Relaxed crystal structures

Th2SeI2 (R-3m), relaxed in rev-vdW-DF2:
{"group": "R-3m", "cell": {"a": 4.264, "c": 31.88}, "sites": [["Th", "6c", 0, 0, 0.3809], ["Se", "3a", 0, 0, 0], ["I", "6c", 0, 0, 0.2191]]}

ThOs2Si2 (I4/mmm), relaxed in rev-vdW-DF2:
{"group": "I4/mmm", "cell": {"a": 4.22, "c": 9.763}, "sites": [["Th", "2a", 0, 0, 0], ["Os", "4d", 0, 0.5, 0.25], ["Si", "4e", 0, 0, 0.3701]]}

ThRu2Ge2 (I4/mmm), relaxed in rev-vdW-DF2:
{"group": "I4/mmm", "cell": {"a": 4.279, "c": 9.942}, "sites": [["Th", "2a", 0, 0, 0], ["Ru", "4d", 0, 0.5, 0.25], ["Ge", "4e", 0, 0, 0.3699]]}

Th2SI2 (R-3m), relaxed in rev-vdW-DF2:
{"group": "R-3m", "cell": {"a": 4.138, "c": 32.029}, "sites": [["Th", "6c", 0, 0, 0.3789], ["S", "3a", 0, 0, 0], ["I", "6c", 0, 0, 0.2195]]}

Th2SI2 (R-3m), relaxed in optB88-vdW:
{"group": "R-3m", "cell": {"a": 4.174, "c": 32.134}, "sites": [["Th", "6c", 0, 0, 0.3787], ["S", "3a", 0, 0, 0], ["I", "6c", 0, 0, 0.2197]]}

ThOs2Ge2 (I4/mmm), relaxed in rev-vdW-DF2:
{"group": "I4/mmm", "cell": {"a": 4.294, "c": 9.972}, "sites": [["Th", "2a", 0, 0, 0], ["Os", "4d", 0, 0.5, 0.25], ["Ge", "4e", 0, 0, 0.3718]]}

ThRu2Si2 (I4/mmm), relaxed in rev-vdW-DF2:
{"group": "I4/mmm", "cell": {"a": 4.207, "c": 9.734}, "sites": [["Th", "2a", 0, 0, 0], ["Ru", "4d", 0, 0.5, 0.25], ["Si", "4e", 0, 0, 0.368]]}

Th2Ru2Pb (Cmmm), relaxed in rev-vdW-DF2:
{"group": "Cmmm", "cell": {"a": 3.966, "b": 15.65, "c": 3.837}, "sites": [["Th", "4i", 0, 0.1479, 0], ["Ru", "4j", 0, 0.3202, 0.5], ["Pb", "2c", 0.5, 0, 0.5]]}

ThRh2In2 (Cmc21), relaxed in rev-vdW-DF2:
{"group": "Cmc2_1", "cell": {"a": 3.729, "b": 13.09, "c": 8.685}, "sites": [["Th", "4a", 0, 0.0849, 0], ["Rh", "4a", 0, 0.2914, 0.3525], ["Rh", "4a", 0, 0.4729, 0.1647], ["In", "4a", 0, 0.1851, 0.6225], ["In", "4a", 0, 0.3696, 0.8586]]}

Th2PtAs2 (P63/mmc), relaxed in rev-vdW-DF2:
{"group": "P6_3/mmc", "cell": {"a": 4.308, "c": 14.659}, "sites": [["Th", "4f", "1/3", "2/3", 0.6132], ["Pt", "2b", 0, 0, 0.25], ["As", "2a", 0, 0, 0], ["As", "2c", "1/3", "2/3", 0.25]]}

Th2Rh2Cd (P4/mbm), relaxed in rev-vdW-DF2:
{"group": "P4/mbm", "cell": {"a": 7.723, "c": 3.779}, "sites": [["Th", "4g", 0.1698, 0.6698, 0], ["Rh", "4h", 0.3664, 0.8664, 0.5], ["Cd", "2b", 0, 0, 0.5]]}

Th2Rh2Hg (P4/mbm), relaxed in rev-vdW-DF2:
{"group": "P4/mbm", "cell": {"a": 7.739, "c": 3.752}, "sites": [["Th", "4g", 0.1715, 0.6715, 0], ["Rh", "4h", 0.3682, 0.8682, 0.5], ["Hg", "2b", 0, 0, 0.5]]}
